Relaxed structures from a DFT study of tBuOH adsorbed on Ru(0001), with a quarter layer of O in hcp hollows (2×2)

They can include metastable forms and reference structures, such as a clean host or a free molecule. Learned potentials proposed many of the starting structures, and made any amorphous part.

A slab (C4H10O5Ru64), relaxed in r2SCAN+rVV10 with the first 32 atoms held:
83
Lattice="10.788 0 0 -5.394 9.3427 0 0 0 28" pbc="T T F"
Ru 0 1.557 5
Ru 2.697 1.557 5
Ru 5.394 1.557 5
Ru 8.091 1.557 5
Ru -1.349 3.893 5
Ru 1.349 3.893 5
Ru 4.045 3.893 5
Ru 6.743 3.893 5
Ru -2.697 6.229 5
Ru 0 6.229 5
Ru 2.697 6.229 5
Ru 5.394 6.229 5
Ru -4.045 8.564 5
Ru -1.349 8.564 5
Ru 1.349 8.564 5
Ru 4.045 8.564 5
Ru 1.349 0.779 7.126
Ru 4.045 0.779 7.126
Ru 6.743 0.779 7.126
Ru 9.44 0.779 7.126
Ru 0 3.114 7.126
Ru 2.697 3.114 7.126
Ru 5.394 3.114 7.126
Ru 8.091 3.114 7.126
Ru -1.349 5.45 7.126
Ru 1.349 5.45 7.126
Ru 4.045 5.45 7.126
Ru 6.743 5.45 7.126
Ru -2.697 7.786 7.126
Ru 0 7.786 7.126
Ru 2.697 7.786 7.126
Ru 5.394 7.786 7.126
Ru 0.007 1.553 9.217
Ru 5.403 1.552 9.213
Ru -2.689 6.224 9.211
Ru 2.704 6.226 9.216
Ru 2.699 1.536 9.272
Ru 8.094 1.527 9.272
Ru -1.32 3.903 9.272
Ru 1.331 3.903 9.275
Ru 4.066 3.904 9.276
Ru 6.721 3.909 9.265
Ru 0.005 6.198 9.27
Ru 5.4 6.199 9.273
Ru -4.018 8.574 9.274
Ru -1.374 8.573 9.262
Ru 1.377 8.578 9.271
Ru 4.02 8.58 9.27
Ru 3.979 0.716 11.334
Ru 2.709 3.111 11.319
Ru 8.091 3.113 11.266
Ru 5.41 3.206 11.345
Ru 0.002 7.786 11.264
Ru 5.391 7.786 11.268
Ru 1.429 0.715 11.357
Ru 6.817 0.736 11.373
Ru 9.359 0.736 11.366
Ru -0.009 3.201 11.355
Ru -1.263 5.401 11.361
Ru 1.271 5.416 11.353
Ru 4.138 5.414 11.357
Ru 6.669 5.405 11.362
Ru -2.695 7.872 11.361
Ru 2.694 7.882 11.363
O 0.012 1.551 12.49
O 5.363 1.572 12.526
O -2.69 6.225 12.495
O 2.707 6.234 12.492
O 2.936 2.762 13.513
H 3.799 2.317 13.565
H 1.263 4.805 14.087
H 3.706 5.18 14.441
H 0.539 3.223 14.451
C 2.655 3.338 14.844
C 1.278 3.958 14.775
H 4.725 3.898 15.13
C 3.734 4.359 15.159
H 1.931 1.424 15.528
H 3.667 1.679 15.8
C 2.685 2.161 15.807
H 0.998 4.325 15.765
H 3.58 4.769 16.159
H 2.486 2.503 16.824

A slab (C4H10O5Ru64), relaxed in r2SCAN+rVV10 with the first 32 atoms held:
83
Lattice="10.788 0 0 -5.394 9.3427 0 0 0 28" pbc="T T F"
Ru 0 1.557 5
Ru 2.697 1.557 5
Ru 5.394 1.557 5
Ru 8.091 1.557 5
Ru -1.349 3.893 5
Ru 1.349 3.893 5
Ru 4.045 3.893 5
Ru 6.743 3.893 5
Ru -2.697 6.229 5
Ru 0 6.229 5
Ru 2.697 6.229 5
Ru 5.394 6.229 5
Ru -4.045 8.564 5
Ru -1.349 8.564 5
Ru 1.349 8.564 5
Ru 4.045 8.564 5
Ru 1.349 0.779 7.126
Ru 4.045 0.779 7.126
Ru 6.743 0.779 7.126
Ru 9.44 0.779 7.126
Ru 0 3.114 7.126
Ru 2.697 3.114 7.126
Ru 5.394 3.114 7.126
Ru 8.091 3.114 7.126
Ru -1.349 5.45 7.126
Ru 1.349 5.45 7.126
Ru 4.045 5.45 7.126
Ru 6.743 5.45 7.126
Ru -2.697 7.786 7.126
Ru 0 7.786 7.126
Ru 2.697 7.786 7.126
Ru 5.394 7.786 7.126
Ru 0.007 1.553 9.217
Ru 5.403 1.552 9.213
Ru -2.689 6.224 9.211
Ru 2.704 6.226 9.216
Ru 2.699 1.536 9.271
Ru 8.094 1.527 9.272
Ru -1.32 3.903 9.272
Ru 1.331 3.903 9.275
Ru 4.066 3.904 9.276
Ru 6.721 3.909 9.265
Ru 0.005 6.198 9.27
Ru 5.4 6.199 9.273
Ru -4.018 8.574 9.274
Ru -1.374 8.572 9.262
Ru 1.377 8.578 9.271
Ru 4.02 8.58 9.27
Ru 3.979 0.716 11.333
Ru 2.709 3.111 11.319
Ru 8.091 3.113 11.266
Ru 5.41 3.206 11.345
Ru 0.002 7.786 11.264
Ru 5.392 7.786 11.268
Ru 1.429 0.715 11.357
Ru 6.817 0.736 11.373
Ru 9.359 0.736 11.366
Ru -0.009 3.201 11.355
Ru -1.263 5.401 11.362
Ru 1.271 5.416 11.353
Ru 4.138 5.414 11.357
Ru 6.669 5.405 11.362
Ru -2.695 7.872 11.361
Ru 2.695 7.881 11.364
O 0.013 1.55 12.49
O 5.363 1.572 12.526
O -2.69 6.224 12.495
O 2.707 6.234 12.492
O 2.934 2.756 13.511
H 3.798 2.31 13.562
H 1.272 4.807 14.089
H 3.717 5.169 14.44
H 0.541 3.227 14.45
C 2.657 3.332 14.842
C 1.283 3.958 14.776
H 4.73 3.882 15.127
C 3.741 4.348 15.157
H 1.925 1.42 15.524
H 3.662 1.668 15.797
C 2.683 2.153 15.805
H 1.004 4.324 15.766
H 3.59 4.758 16.158
H 2.484 2.495 16.822

A slab (C4H10O5Ru64), relaxed in r2SCAN+rVV10 with the first 32 atoms held:
83
Lattice="10.788 0 0 -5.394 9.3427 0 0 0 28" pbc="T T F"
Ru 0 1.557 5
Ru 2.697 1.557 5
Ru 5.394 1.557 5
Ru 8.091 1.557 5
Ru -1.349 3.893 5
Ru 1.349 3.893 5
Ru 4.045 3.893 5
Ru 6.743 3.893 5
Ru -2.697 6.229 5
Ru 0 6.229 5
Ru 2.697 6.229 5
Ru 5.394 6.229 5
Ru -4.045 8.564 5
Ru -1.349 8.564 5
Ru 1.349 8.564 5
Ru 4.045 8.564 5
Ru 1.349 0.779 7.126
Ru 4.045 0.779 7.126
Ru 6.743 0.779 7.126
Ru 9.44 0.779 7.126
Ru 0 3.114 7.126
Ru 2.697 3.114 7.126
Ru 5.394 3.114 7.126
Ru 8.091 3.114 7.126
Ru -1.349 5.45 7.126
Ru 1.349 5.45 7.126
Ru 4.045 5.45 7.126
Ru 6.743 5.45 7.126
Ru -2.697 7.786 7.126
Ru 0 7.786 7.126
Ru 2.697 7.786 7.126
Ru 5.394 7.786 7.126
Ru 0.013 1.55 9.235
Ru 5.394 1.551 9.212
Ru -2.691 6.233 9.234
Ru 2.704 6.225 9.213
Ru 2.696 1.53 9.262
Ru 8.093 1.527 9.265
Ru -1.319 3.904 9.264
Ru 1.324 3.909 9.264
Ru 4.075 3.903 9.27
Ru 6.715 3.906 9.263
Ru 0.007 6.199 9.267
Ru 5.399 6.198 9.275
Ru -4.02 8.574 9.275
Ru -1.374 8.572 9.259
Ru 1.377 8.577 9.268
Ru 4.02 8.579 9.271
Ru 9.345 0.746 11.348
Ru 4.003 0.753 11.319
Ru 2.699 3.119 11.26
Ru 8.09 3.115 11.26
Ru 6.667 5.384 11.349
Ru 0.005 7.786 11.261
Ru 5.38 7.777 11.289
Ru 1.435 0.743 11.385
Ru 6.822 0.729 11.367
Ru -0.002 3.213 11.359
Ru 5.391 3.198 11.367
Ru -1.255 5.394 11.36
Ru 1.278 5.409 11.363
Ru 4.124 5.391 11.359
Ru -2.685 7.87 11.381
Ru 2.687 7.873 11.356
O -0.031 1.573 12.489
O 5.4 1.554 12.518
O -2.693 6.185 12.487
O 2.712 6.23 12.505
H 5.788 7.101 13.453
H 4.874 8.667 13.625
O -3.274 9.022 13.594
H 2.916 0.129 13.914
C 5.489 7.919 14.138
C -4.068 8.561 14.746
H -2.95 6.722 14.875
H 4.861 7.449 14.896
H 0.427 1.164 14.964
C -3.228 7.557 15.518
C 0.962 0.438 15.577
H -2.318 8.029 15.897
H 1.861 0.909 15.983
H 0.329 0.145 16.416
H -3.791 7.178 16.373

A slab (C4H10O5Ru64), relaxed in rev-vdW-DF2 with the first 32 atoms held:
83
Lattice="10.8452 0 0 -5.4226 9.3922 0 0 0 28.1484" pbc="T T F"
Ru 0 1.565 5.027
Ru 2.711 1.565 5.027
Ru 5.423 1.565 5.027
Ru 8.134 1.565 5.027
Ru -1.356 3.914 5.027
Ru 1.356 3.914 5.027
Ru 4.066 3.914 5.027
Ru 6.779 3.914 5.027
Ru -2.711 6.262 5.027
Ru 0 6.262 5.027
Ru 2.711 6.262 5.027
Ru 5.423 6.262 5.027
Ru -4.066 8.609 5.027
Ru -1.356 8.609 5.027
Ru 1.356 8.609 5.027
Ru 4.066 8.609 5.027
Ru 1.356 0.783 7.164
Ru 4.066 0.783 7.164
Ru 6.779 0.783 7.164
Ru 9.49 0.783 7.164
Ru 0 3.131 7.164
Ru 2.711 3.131 7.164
Ru 5.423 3.131 7.164
Ru 8.134 3.131 7.164
Ru -1.356 5.479 7.164
Ru 1.356 5.479 7.164
Ru 4.066 5.479 7.164
Ru 6.779 5.479 7.164
Ru -2.711 7.827 7.164
Ru 0 7.827 7.164
Ru 2.711 7.827 7.164
Ru 5.423 7.827 7.164
Ru 2.715 1.546 9.327
Ru 8.139 1.536 9.319
Ru 0.006 1.562 9.268
Ru 5.43 1.561 9.266
Ru -1.331 3.924 9.32
Ru 1.339 3.92 9.318
Ru 4.088 3.917 9.323
Ru 6.755 3.927 9.315
Ru -0.002 6.237 9.312
Ru 5.429 6.236 9.315
Ru -2.705 6.259 9.262
Ru 2.718 6.26 9.265
Ru -4.042 8.621 9.319
Ru -1.379 8.625 9.314
Ru 1.384 8.618 9.318
Ru 4.043 8.622 9.316
Ru 8.132 3.128 11.329
Ru 0.001 7.829 11.326
Ru 5.421 7.828 11.328
Ru 1.433 0.726 11.416
Ru 4.001 0.732 11.412
Ru 6.867 0.729 11.424
Ru 9.413 0.736 11.425
Ru 2.714 3.143 11.386
Ru -0.016 3.219 11.414
Ru 5.438 3.217 11.412
Ru -1.273 5.434 11.42
Ru 4.162 5.443 11.405
Ru 6.705 5.44 11.421
Ru 1.271 5.454 11.393
Ru -2.712 7.913 11.42
Ru 2.711 7.9 11.431
O 0.007 1.567 12.557
O 5.437 1.562 12.558
O 2.716 6.216 12.595
O -2.705 6.258 12.563
O 2.531 3.535 13.59
H 2.59 4.516 13.634
H 3.386 1.034 14.176
H 5.013 2.925 14.535
H 1.657 1.25 14.582
C 2.684 1.5 14.883
C 2.879 3.004 14.934
C 4.32 3.391 15.249
H 4.451 4.484 15.21
H 0.859 3.404 15.616
H 2.874 1.074 15.879
C 1.89 3.661 15.895
H 1.998 4.757 15.881
H 4.586 3.053 16.262
H 2.075 3.316 16.922

A slab (C4H10O5Ru64), relaxed in vdW-DF2 with the first 32 atoms held:
83
Lattice="11.1785 0 0 -5.5893 9.6809 0 0 0 29.0136" pbc="T T F"
Ru 0 1.613 5.181
Ru 2.795 1.613 5.181
Ru 5.589 1.613 5.181
Ru 8.384 1.613 5.181
Ru -1.398 4.034 5.181
Ru 1.398 4.034 5.181
Ru 4.191 4.034 5.181
Ru 6.987 4.034 5.181
Ru -2.795 6.455 5.181
Ru 0 6.455 5.181
Ru 2.795 6.455 5.181
Ru 5.589 6.455 5.181
Ru -4.191 8.874 5.181
Ru -1.398 8.874 5.181
Ru 1.398 8.874 5.181
Ru 4.191 8.874 5.181
Ru 1.398 0.807 7.384
Ru 4.191 0.807 7.384
Ru 6.987 0.807 7.384
Ru 9.782 0.807 7.384
Ru 0 3.227 7.384
Ru 2.795 3.227 7.384
Ru 5.589 3.227 7.384
Ru 8.384 3.227 7.384
Ru -1.398 5.647 7.384
Ru 1.398 5.647 7.384
Ru 4.191 5.647 7.384
Ru 6.987 5.647 7.384
Ru -2.795 8.068 7.384
Ru 0 8.068 7.384
Ru 2.795 8.068 7.384
Ru 5.589 8.068 7.384
Ru 0.005 1.61 9.544
Ru 5.596 1.61 9.543
Ru -2.789 6.452 9.538
Ru 2.8 6.453 9.542
Ru 2.798 1.591 9.62
Ru 8.389 1.578 9.61
Ru -1.367 4.047 9.609
Ru 1.376 4.043 9.609
Ru 4.216 4.039 9.614
Ru 6.958 4.05 9.603
Ru -0.001 6.423 9.602
Ru 5.596 6.423 9.604
Ru -4.161 8.889 9.608
Ru -1.426 8.893 9.603
Ru 1.431 8.886 9.608
Ru 4.162 8.889 9.604
Ru 2.796 3.239 11.728
Ru 8.382 3.225 11.668
Ru 1.296 5.614 11.75
Ru 0 8.07 11.666
Ru 5.587 8.069 11.667
Ru 1.488 0.741 11.77
Ru 4.111 0.747 11.768
Ru 7.088 0.745 11.782
Ru 9.69 0.751 11.781
Ru -0.018 3.331 11.77
Ru 5.606 3.331 11.766
Ru -1.303 5.595 11.776
Ru 4.303 5.605 11.758
Ru 6.901 5.601 11.775
Ru -2.796 8.168 11.775
Ru 2.794 8.158 11.788
O 0.007 1.613 12.899
O 5.599 1.611 12.902
O 2.802 6.408 12.932
O -2.788 6.45 12.908
O 2.638 3.656 14.057
H 2.722 4.628 14.107
H 3.269 1.087 14.677
H 5.068 2.834 15.021
H 1.578 1.452 15.077
C 2.616 1.608 15.379
C 2.947 3.1 15.432
C 4.431 3.357 15.735
H 4.658 4.427 15.694
H 0.974 3.687 16.135
H 2.765 1.169 16.368
C 2.019 3.851 16.402
H 2.221 4.926 16.383
H 4.672 3 16.74
H 2.18 3.497 17.423
